Relaxed structures from a DFT study of interstitial Zn in Ge (Fd-3m)

They can include metastable forms and reference structures, such as a clean host or a free molecule. Learned potentials proposed many of the starting structures, and made any amorphous part.

A periodic cell (Ge216Zn, charge +2), relaxed in HSE06:
217
Lattice="-16.9712 0.0001 0 -0.0001 16.9732 0 0 0 -16.9735" pbc="T T T"
Ge -16.243 0.686 -16.282
Ge -10.603 0.703 -16.271
Ge -4.972 0.722 -16.288
Ge -13.414 3.521 -16.288
Ge -7.782 3.54 -16.271
Ge -2.142 3.557 -16.282
Ge -16.279 6.387 -16.288
Ge -10.604 6.368 -16.269
Ge -4.962 6.376 -16.278
Ge -13.433 9.197 -16.269
Ge -7.781 9.196 -16.269
Ge -2.126 9.197 -16.271
Ge -16.26 12.019 -16.271
Ge -10.605 12.02 -16.269
Ge -4.953 12.019 -16.269
Ge -13.424 14.84 -16.278
Ge -7.782 14.849 -16.269
Ge -2.106 14.829 -16.288
Ge -12.009 2.122 -14.853
Ge -6.377 2.121 -14.853
Ge -0.707 2.121 -14.902
Ge -14.779 5.021 -14.923
Ge -9.193 4.953 -14.855
Ge -3.549 4.963 -14.865
Ge -12.011 7.789 -14.859
Ge -6.369 7.783 -14.853
Ge -0.707 7.792 -14.853
Ge -14.847 10.608 -14.855
Ge -9.193 10.608 -14.854
Ge -3.539 10.608 -14.855
Ge -12.017 13.433 -14.853
Ge -6.374 13.427 -14.859
Ge -0.708 13.424 -14.853
Ge -3.607 16.195 -14.923
Ge -14.837 16.253 -14.865
Ge -9.193 16.263 -14.855
Ge -2.187 0.642 -13.503
Ge -13.42 0.686 -13.458
Ge -16.199 3.601 -13.503
Ge -4.966 3.557 -13.458
Ge -2.142 6.381 -13.458
Ge -16.243 14.836 -13.458
Ge -7.785 0.706 -13.439
Ge -10.6 3.537 -13.439
Ge -13.414 6.387 -13.422
Ge -7.782 6.369 -13.441
Ge -16.263 9.2 -13.439
Ge -10.603 9.198 -13.437
Ge -4.955 9.198 -13.441
Ge -13.431 12.019 -13.441
Ge -7.783 12.019 -13.437
Ge -2.123 12.016 -13.439
Ge -10.603 14.847 -13.441
Ge -4.972 14.829 -13.422
Ge -14.8 2.121 -12.023
Ge -9.193 2.122 -12.023
Ge -3.586 2.121 -12.023
Zn -0.707 2.122 -12.023
Ge -12.009 4.952 -12.024
Ge -6.377 4.952 -12.022
Ge -0.707 5.001 -12.023
Ge -14.849 7.792 -12.024
Ge -9.193 7.781 -12.023
Ge -3.537 7.792 -12.022
Ge -12.019 10.608 -12.023
Ge -6.366 10.608 -12.023
Ge -0.707 10.608 -12.023
Ge -14.849 13.425 -12.022
Ge -9.193 13.435 -12.023
Ge -3.537 13.424 -12.024
Ge -0.707 16.216 -12.023
Ge -12.009 16.265 -12.022
Ge -6.377 16.265 -12.024
Ge -10.6 0.706 -10.607
Ge -4.966 0.686 -10.587
Ge -7.785 3.537 -10.607
Ge -13.42 3.557 -10.588
Ge -16.243 6.381 -10.587
Ge -10.603 6.369 -10.604
Ge -4.972 6.387 -10.624
Ge -13.431 9.198 -10.604
Ge -7.783 9.198 -10.609
Ge -2.123 9.2 -10.607
Ge -16.263 12.016 -10.607
Ge -10.603 12.019 -10.609
Ge -4.955 12.019 -10.604
Ge -13.414 14.829 -10.624
Ge -7.782 14.847 -10.604
Ge -2.142 14.836 -10.588
Ge -16.199 0.642 -10.543
Ge -2.187 3.601 -10.543
Ge -12.009 2.121 -9.193
Ge -6.377 2.122 -9.193
Ge -14.837 4.963 -9.181
Ge -9.193 4.953 -9.191
Ge -12.017 7.784 -9.193
Ge -6.374 7.789 -9.187
Ge -0.708 7.792 -9.193
Ge -14.847 10.608 -9.191
Ge -9.193 10.608 -9.192
Ge -3.539 10.608 -9.191
Ge -12.011 13.427 -9.187
Ge -6.369 13.433 -9.193
Ge -0.707 13.424 -9.193
Ge -9.193 16.263 -9.191
Ge -3.549 16.253 -9.181
Ge -0.707 2.121 -9.144
Ge -3.607 5.021 -9.123
Ge -14.779 16.195 -9.123
Ge -13.413 0.722 -7.757
Ge -7.782 0.703 -7.775
Ge -2.142 0.686 -7.764
Ge -10.603 3.54 -7.775
Ge -4.972 3.521 -7.758
Ge -16.243 3.557 -7.764
Ge -13.424 6.376 -7.768
Ge -7.782 6.367 -7.777
Ge -2.106 6.387 -7.757
Ge -16.26 9.198 -7.775
Ge -10.605 9.196 -7.777
Ge -4.953 9.197 -7.777
Ge -13.433 12.019 -7.777
Ge -7.781 12.02 -7.777
Ge -2.126 12.019 -7.775
Ge -16.279 14.829 -7.757
Ge -10.604 14.849 -7.777
Ge -4.962 14.84 -7.768
Ge -14.849 2.121 -6.353
Ge -9.193 2.122 -6.363
Ge -3.537 2.122 -6.353
Ge -12.017 4.952 -6.361
Ge -6.374 4.958 -6.355
Ge -0.708 4.952 -6.353
Ge -14.849 7.784 -6.361
Ge -9.194 7.782 -6.363
Ge -3.543 7.789 -6.355
Ge -12.019 10.607 -6.363
Ge -6.367 10.609 -6.363
Ge -0.707 10.608 -6.363
Ge -14.843 13.427 -6.355
Ge -9.192 13.435 -6.363
Ge -3.537 13.433 -6.361
Ge -12.011 16.259 -6.355
Ge -6.369 16.264 -6.361
Ge -0.707 16.265 -6.353
Ge -16.263 0.706 -4.944
Ge -10.603 0.708 -4.947
Ge -4.955 0.703 -4.947
Ge -13.431 3.54 -4.947
Ge -7.783 3.535 -4.947
Ge -2.123 3.537 -4.944
Ge -16.26 6.369 -4.947
Ge -10.605 6.367 -4.949
Ge -4.953 6.367 -4.947
Ge -13.433 9.196 -4.949
Ge -7.78 9.195 -4.95
Ge -2.121 9.198 -4.947
Ge -16.265 12.019 -4.947
Ge -10.606 12.022 -4.95
Ge -4.952 12.02 -4.949
Ge -13.433 14.849 -4.947
Ge -7.781 14.849 -4.949
Ge -2.126 14.847 -4.947
Ge -12.019 2.122 -3.536
Ge -6.366 2.122 -3.536
Ge -0.707 2.121 -3.536
Ge -14.847 4.954 -3.536
Ge -9.193 4.953 -3.536
Ge -3.539 4.953 -3.536
Ge -12.019 7.782 -3.537
Ge -6.367 7.782 -3.535
Ge -0.707 7.781 -3.536
Ge -14.848 10.608 -3.536
Ge -9.193 10.608 -3.536
Ge -3.538 10.608 -3.536
Ge -12.019 13.435 -3.535
Ge -6.367 13.435 -3.537
Ge -0.707 13.435 -3.536
Ge -14.847 16.263 -3.536
Ge -9.193 16.263 -3.536
Ge -3.539 16.263 -3.536
Ge -13.431 0.703 -2.126
Ge -7.783 0.708 -2.126
Ge -2.123 0.706 -2.128
Ge -16.263 3.537 -2.128
Ge -10.603 3.535 -2.126
Ge -4.955 3.54 -2.126
Ge -13.433 6.368 -2.125
Ge -7.781 6.367 -2.124
Ge -2.126 6.369 -2.126
Ge -16.265 9.198 -2.126
Ge -10.606 9.195 -2.123
Ge -4.952 9.196 -2.124
Ge -13.433 12.02 -2.124
Ge -7.78 12.022 -2.123
Ge -2.121 12.019 -2.126
Ge -16.26 14.847 -2.126
Ge -10.605 14.849 -2.124
Ge -4.953 14.849 -2.125
Ge -14.849 2.122 -0.72
Ge -9.193 2.122 -0.709
Ge -3.537 2.121 -0.72
Ge -12.011 4.958 -0.717
Ge -6.369 4.952 -0.711
Ge -0.707 4.952 -0.72
Ge -14.843 7.789 -0.717
Ge -9.192 7.782 -0.71
Ge -3.537 7.783 -0.711
Ge -12.019 10.609 -0.71
Ge -6.367 10.607 -0.71
Ge -0.707 10.608 -0.709
Ge -14.849 13.433 -0.711
Ge -9.194 13.435 -0.71
Ge -3.543 13.427 -0.717
Ge -12.017 16.265 -0.712
Ge -6.374 16.259 -0.717
Ge -0.708 16.264 -0.72

A periodic cell (Ge216Zn, charge +1, net moment 0.5 μB), relaxed in HSE06:
217
Lattice="-16.9712 0.0001 0 -0.0001 16.9732 0 0 0 -16.9735" pbc="T T T"
Ge -16.27 0.702 -16.259
Ge -10.607 0.704 -16.262
Ge -4.948 0.706 -16.262
Ge -13.438 3.536 -16.262
Ge -7.777 3.536 -16.265
Ge -2.124 3.533 -16.264
Ge -16.263 6.365 -16.264
Ge -10.607 6.367 -16.265
Ge -4.947 6.367 -16.272
Ge -13.437 9.196 -16.261
Ge -7.777 9.197 -16.272
Ge -2.122 9.193 -16.267
Ge -16.266 12.02 -16.264
Ge -10.61 12.02 -16.264
Ge -4.951 12.023 -16.267
Ge -13.44 14.846 -16.259
Ge -2.124 14.849 -16.265
Ge -7.779 14.852 -16.264
Ge -12.02 2.123 -14.851
Ge -6.36 2.123 -14.853
Ge -0.71 2.122 -14.85
Ge -9.189 4.954 -14.853
Ge -3.522 4.958 -14.865
Ge -12.019 7.783 -14.853
Ge -6.357 7.787 -14.863
Ge -0.703 7.783 -14.853
Ge -14.849 10.608 -14.852
Ge -9.185 10.622 -14.865
Ge -3.533 10.611 -14.854
Ge -12.021 13.434 -14.851
Ge -6.361 13.442 -14.853
Ge -0.707 13.438 -14.853
Ge -3.536 16.267 -14.852
Ge -14.849 4.952 -14.848
Ge -14.851 16.265 -14.848
Ge -9.191 16.267 -14.848
Ge -4.923 3.536 -13.465
Ge -7.77 6.373 -13.45
Ge -10.606 9.22 -13.465
Ge -13.435 0.707 -13.437
Ge -7.779 0.71 -13.435
Ge -2.127 0.706 -13.441
Ge -16.267 3.535 -13.438
Ge -10.605 3.537 -13.438
Ge -13.432 6.365 -13.435
Ge -2.116 6.366 -13.441
Ge -16.262 9.193 -13.437
Ge -4.948 9.196 -13.44
Ge -13.437 12.017 -13.441
Ge -7.777 12.028 -13.441
Ge -2.121 12.023 -13.437
Ge -16.267 14.849 -13.436
Ge -10.608 14.848 -13.438
Ge -4.951 14.854 -13.437
Ge -6.315 4.964 -12.072
Ge -9.179 7.828 -12.071
Ge -14.849 2.124 -12.026
Ge -9.182 2.136 -12.021
Ge -3.534 2.123 -12.027
Ge -12.006 4.961 -12.021
Ge -0.707 4.951 -12.024
Ge -14.847 7.779 -12.022
Ge -3.524 7.787 -12.03
Ge -12.019 10.609 -12.027
Ge -6.357 10.62 -12.03
Ge -0.702 10.61 -12.026
Ge -14.85 13.429 -12.032
Ge -9.192 13.438 -12.024
Ge -3.534 13.442 -12.026
Ge -12.019 16.267 -12.026
Ge -6.365 16.269 -12.022
Ge -0.716 16.266 -12.032
Ge -7.719 3.563 -10.669
Ge -10.58 6.424 -10.669
Ge -16.279 0.706 -10.622
Ge -10.596 0.7 -10.614
Ge -4.952 0.71 -10.609
Ge -13.443 3.547 -10.614
Ge -2.123 3.536 -10.611
Ge -16.266 6.364 -10.609
Ge -4.938 6.373 -10.617
Ge -13.432 9.191 -10.609
Ge -7.77 9.205 -10.617
Ge -2.116 9.197 -10.611
Ge -16.263 12.02 -10.609
Ge -10.607 12.021 -10.611
Ge -4.947 12.028 -10.611
Ge -13.437 14.836 -10.622
Ge -7.779 14.85 -10.609
Ge -2.124 14.852 -10.609
Ge -9.032 5.111 -9.354
Ge -12.053 2.09 -9.227
Ge -6.365 2.137 -9.205
Ge -0.712 2.119 -9.197
Ge -14.859 4.947 -9.191
Ge -3.534 4.954 -9.197
Ge -12.007 7.778 -9.205
Ge -6.315 7.828 -9.207
Ge -0.707 7.781 -9.195
Ge -14.849 10.605 -9.196
Ge -9.189 10.61 -9.197
Ge -3.522 10.622 -9.201
Ge -12.024 13.432 -9.197
Ge -6.363 13.438 -9.195
Ge -0.723 13.421 -9.199
Ge -14.924 16.192 -9.236
Ge -9.197 16.256 -9.191
Ge -3.539 16.267 -9.196
Zn -10.359 3.785 -8.028
Ge -13.522 0.62 -7.831
Ge -7.774 0.7 -7.792
Ge -2.126 0.704 -7.78
Ge -16.277 3.531 -7.775
Ge -4.95 3.537 -7.782
Ge -13.443 6.37 -7.792
Ge -7.719 6.424 -7.808
Ge -2.123 6.366 -7.78
Ge -16.267 9.194 -7.78
Ge -10.606 9.193 -7.782
Ge -4.923 9.22 -7.781
Ge -13.438 12.017 -7.78
Ge -7.777 12.02 -7.781
Ge -2.124 12.019 -7.778
Ge -16.3 14.816 -7.773
Ge -10.612 14.838 -7.775
Ge -4.95 14.848 -7.779
Ge -11.715 2.43 -6.671
Ge -14.871 2.113 -6.356
Ge -3.536 2.123 -6.367
Ge -6.366 4.961 -6.38
Ge -0.713 4.953 -6.362
Ge -14.85 7.783 -6.367
Ge -9.182 7.778 -6.38
Ge -3.535 7.783 -6.367
Ge -12.02 10.607 -6.367
Ge -6.36 10.609 -6.367
Ge -0.71 10.607 -6.366
Ge -14.856 13.426 -6.365
Ge -9.19 13.432 -6.363
Ge -3.536 13.434 -6.366
Ge -12.031 16.245 -6.356
Ge -6.361 16.266 -6.367
Ge -0.717 16.259 -6.364
Ge -9.157 2.09 -6.333
Ge -12.054 4.987 -6.332
Ge -4.951 0.707 -4.952
Ge -16.28 6.378 -4.95
Ge -4.953 6.365 -4.955
Ge -13.436 9.193 -4.951
Ge -7.779 9.191 -4.955
Ge -2.127 9.196 -4.95
Ge -4.948 12.017 -4.951
Ge -7.765 14.836 -4.951
Ge -10.557 0.621 -4.866
Ge -16.282 0.696 -4.94
Ge -7.773 3.548 -4.944
Ge -2.126 3.536 -4.948
Ge -13.522 3.587 -4.864
Ge -10.595 6.37 -4.943
Ge -16.269 12.015 -4.947
Ge -10.607 12.017 -4.949
Ge -13.446 14.833 -4.94
Ge -2.129 14.846 -4.947
Ge -12.031 2.112 -3.515
Ge -6.36 2.124 -3.536
Ge -0.718 2.121 -3.529
Ge -9.197 4.947 -3.526
Ge -14.924 4.993 -3.462
Ge -3.539 4.952 -3.537
Ge -12.019 7.784 -3.536
Ge -6.365 7.779 -3.539
Ge -0.716 7.789 -3.536
Ge -14.851 10.605 -3.534
Ge -9.191 10.605 -3.537
Ge -3.536 10.608 -3.537
Ge -12.022 13.426 -3.529
Ge -6.355 13.429 -3.536
Ge -0.709 13.435 -3.535
Ge -9.151 16.192 -3.463
Ge -14.854 16.261 -3.531
Ge -3.54 16.265 -3.535
Ge -13.447 0.696 -2.103
Ge -7.765 0.706 -2.107
Ge -2.129 0.702 -2.117
Ge -16.3 3.529 -2.087
Ge -10.612 3.531 -2.109
Ge -4.95 3.535 -2.119
Ge -13.437 6.378 -2.107
Ge -7.779 6.364 -2.121
Ge -2.125 6.365 -2.123
Ge -16.267 9.192 -2.12
Ge -10.608 9.194 -2.119
Ge -4.951 9.192 -2.125
Ge -13.44 12.015 -2.117
Ge -7.779 12.02 -2.124
Ge -2.124 12.02 -2.121
Ge -16.269 14.846 -2.117
Ge -10.614 14.816 -2.087
Ge -4.952 14.849 -2.12
Ge -14.857 2.121 -0.696
Ge -9.19 2.119 -0.702
Ge -3.537 2.122 -0.704
Ge -12.024 4.954 -0.702
Ge -6.363 4.952 -0.708
Ge -0.724 4.956 -0.691
Ge -14.85 7.789 -0.698
Ge -9.192 7.781 -0.708
Ge -3.534 7.783 -0.712
Ge -12.021 10.608 -0.704
Ge -6.361 10.61 -0.712
Ge -0.707 10.61 -0.707
Ge -14.851 13.435 -0.705
Ge -9.187 13.421 -0.691
Ge -3.535 13.438 -0.707
Ge -12.022 16.259 -0.696
Ge -6.355 16.266 -0.699
Ge -0.709 16.265 -0.705

A periodic cell (Ge216Zn), relaxed in HSE06:
217
Lattice="-16.9712 0.0001 0 -0.0001 16.9732 0 0 0 -16.9735" pbc="T T T"
Ge -16.255 0.698 -16.282
Ge -10.605 0.707 -16.271
Ge -4.976 0.706 -16.292
Ge -13.41 3.537 -16.292
Ge -7.781 3.536 -16.271
Ge -2.13 3.545 -16.282
Ge -16.263 6.391 -16.292
Ge -10.604 6.366 -16.268
Ge -4.952 6.367 -16.268
Ge -13.434 9.197 -16.268
Ge -7.779 9.194 -16.267
Ge -2.122 9.196 -16.271
Ge -16.264 12.02 -16.271
Ge -10.607 12.022 -16.267
Ge -4.952 12.02 -16.268
Ge -13.434 14.849 -16.268
Ge -7.782 14.85 -16.268
Ge -2.123 14.825 -16.292
Ge -12.015 2.124 -14.858
Ge -6.371 2.119 -14.858
Ge -0.707 2.121 -14.883
Ge -14.781 5.019 -14.921
Ge -9.191 4.952 -14.853
Ge -3.538 4.953 -14.854
Ge -12.006 7.794 -14.856
Ge -6.365 7.78 -14.852
Ge -0.705 7.786 -14.858
Ge -14.848 10.61 -14.853
Ge -9.193 10.608 -14.854
Ge -3.537 10.606 -14.853
Ge -12.02 13.436 -14.852
Ge -6.38 13.422 -14.856
Ge -0.71 13.43 -14.858
Ge -3.605 16.197 -14.921
Ge -14.847 16.263 -14.855
Ge -9.195 16.264 -14.853
Ge -2.188 0.64 -13.504
Ge -16.197 3.603 -13.504
Ge -13.42 0.698 -13.446
Ge -7.781 0.706 -13.438
Ge -10.605 3.537 -13.439
Ge -4.966 3.545 -13.446
Ge -13.41 6.391 -13.439
Ge -7.781 6.369 -13.438
Ge -2.13 6.381 -13.446
Ge -16.263 9.196 -13.439
Ge -10.6 9.201 -13.438
Ge -4.955 9.196 -13.438
Ge -13.431 12.02 -13.438
Ge -7.786 12.015 -13.438
Ge -2.123 12.02 -13.439
Ge -16.255 14.836 -13.446
Ge -10.605 14.847 -13.438
Ge -4.976 14.825 -13.439
Ge -14.818 2.122 -12.023
Ge -9.193 2.122 -12.023
Ge -3.567 2.121 -12.023
Zn -0.707 2.121 -12.023
Ge -12.015 4.957 -12.026
Ge -6.371 4.957 -12.02
Ge -0.707 4.982 -12.023
Ge -14.843 7.786 -12.026
Ge -9.193 7.783 -12.023
Ge -3.542 7.786 -12.02
Ge -12.017 10.608 -12.023
Ge -6.368 10.608 -12.023
Ge -0.707 10.608 -12.023
Ge -14.844 13.43 -12.02
Ge -9.193 13.433 -12.023
Ge -3.542 13.43 -12.026
Ge -0.707 16.234 -12.023
Ge -12.015 16.259 -12.02
Ge -6.371 16.259 -12.026
Ge -10.605 0.706 -10.607
Ge -4.966 0.698 -10.6
Ge -13.42 3.545 -10.6
Ge -7.781 3.537 -10.607
Ge -16.256 6.381 -10.6
Ge -10.605 6.369 -10.608
Ge -4.976 6.391 -10.607
Ge -13.431 9.196 -10.608
Ge -7.786 9.201 -10.608
Ge -2.123 9.196 -10.607
Ge -16.263 12.02 -10.607
Ge -10.6 12.015 -10.608
Ge -4.955 12.02 -10.608
Ge -13.41 14.825 -10.607
Ge -7.781 14.847 -10.608
Ge -2.13 14.836 -10.6
Ge -16.197 0.64 -10.542
Ge -2.188 3.602 -10.542
Ge -12.015 2.119 -9.188
Ge -6.371 2.124 -9.187
Ge -0.707 2.121 -9.162
Ge -14.847 4.953 -9.191
Ge -9.194 4.952 -9.193
Ge -12.02 7.78 -9.193
Ge -6.38 7.794 -9.19
Ge -0.71 7.786 -9.187
Ge -14.848 10.607 -9.193
Ge -9.193 10.608 -9.192
Ge -3.537 10.61 -9.193
Ge -12.006 13.422 -9.19
Ge -6.365 13.436 -9.193
Ge -0.705 13.43 -9.188
Ge -9.191 16.264 -9.193
Ge -3.539 16.263 -9.191
Ge -3.604 5.019 -9.125
Ge -14.781 16.197 -9.125
Ge -13.41 0.706 -7.754
Ge -7.781 0.707 -7.775
Ge -2.13 0.698 -7.764
Ge -16.255 3.545 -7.764
Ge -10.605 3.536 -7.775
Ge -4.976 3.538 -7.754
Ge -13.434 6.367 -7.778
Ge -7.782 6.367 -7.778
Ge -2.123 6.391 -7.753
Ge -16.264 9.196 -7.775
Ge -10.607 9.194 -7.779
Ge -4.952 9.197 -7.778
Ge -13.434 12.02 -7.778
Ge -7.779 12.022 -7.779
Ge -2.122 12.02 -7.775
Ge -16.263 14.825 -7.754
Ge -10.604 14.85 -7.778
Ge -4.952 14.849 -7.778
Ge -14.843 2.119 -6.358
Ge -9.193 2.121 -6.361
Ge -3.542 2.124 -6.358
Ge -12.02 4.951 -6.364
Ge -0.71 4.957 -6.358
Ge -14.849 7.78 -6.364
Ge -9.194 7.78 -6.364
Ge -12.02 10.607 -6.364
Ge -6.365 10.61 -6.364
Ge -0.707 10.608 -6.361
Ge -9.191 13.436 -6.364
Ge -3.536 13.436 -6.364
Ge -12.006 16.262 -6.35
Ge -6.365 16.265 -6.364
Ge -0.705 16.259 -6.358
Ge -6.38 4.954 -6.35
Ge -3.54 7.794 -6.35
Ge -14.846 13.422 -6.35
Ge -10.607 6.365 -4.95
Ge -13.435 9.194 -4.95
Ge -7.779 9.194 -4.95
Ge -10.607 12.022 -4.95
Ge -4.951 12.022 -4.95
Ge -7.779 14.851 -4.95
Ge -16.263 0.706 -4.948
Ge -10.6 0.707 -4.943
Ge -4.954 0.707 -4.948
Ge -13.431 3.536 -4.948
Ge -7.786 3.536 -4.943
Ge -2.123 3.537 -4.948
Ge -16.264 6.369 -4.948
Ge -4.952 6.366 -4.948
Ge -2.122 9.201 -4.943
Ge -16.264 12.015 -4.943
Ge -13.434 14.85 -4.948
Ge -2.122 14.847 -4.948
Ge -12.017 2.122 -3.536
Ge -6.368 2.121 -3.536
Ge -0.707 2.122 -3.536
Ge -14.848 4.952 -3.538
Ge -9.193 4.952 -3.536
Ge -3.537 4.952 -3.535
Ge -12.02 7.78 -3.538
Ge -6.365 7.78 -3.535
Ge -0.707 7.783 -3.536
Ge -14.848 10.608 -3.536
Ge -9.193 10.608 -3.536
Ge -3.537 10.608 -3.536
Ge -12.02 13.436 -3.535
Ge -6.365 13.436 -3.538
Ge -0.707 13.433 -3.536
Ge -14.849 16.265 -3.535
Ge -9.193 16.264 -3.536
Ge -3.537 16.264 -3.538
Ge -13.431 0.707 -2.124
Ge -7.786 0.707 -2.129
Ge -2.123 0.706 -2.124
Ge -16.263 3.537 -2.124
Ge -10.6 3.536 -2.129
Ge -4.954 3.536 -2.124
Ge -13.434 6.366 -2.125
Ge -7.779 6.365 -2.122
Ge -2.122 6.369 -2.124
Ge -16.264 9.201 -2.129
Ge -10.607 9.194 -2.122
Ge -4.951 9.194 -2.122
Ge -13.435 12.022 -2.122
Ge -7.779 12.022 -2.122
Ge -2.122 12.015 -2.129
Ge -16.264 14.847 -2.124
Ge -4.952 14.85 -2.125
Ge -10.607 14.851 -2.122
Ge -14.843 2.124 -0.714
Ge -9.193 2.121 -0.711
Ge -3.542 2.119 -0.714
Ge -12.006 4.954 -0.722
Ge -6.365 4.951 -0.708
Ge -0.705 4.957 -0.714
Ge -14.846 7.794 -0.722
Ge -9.191 7.78 -0.708
Ge -3.536 7.78 -0.708
Ge -12.02 10.61 -0.708
Ge -6.365 10.607 -0.708
Ge -0.707 10.608 -0.711
Ge -14.849 13.436 -0.708
Ge -9.194 13.436 -0.708
Ge -3.54 13.422 -0.722
Ge -12.02 16.265 -0.708
Ge -6.38 16.262 -0.722
Ge -0.71 16.259 -0.714
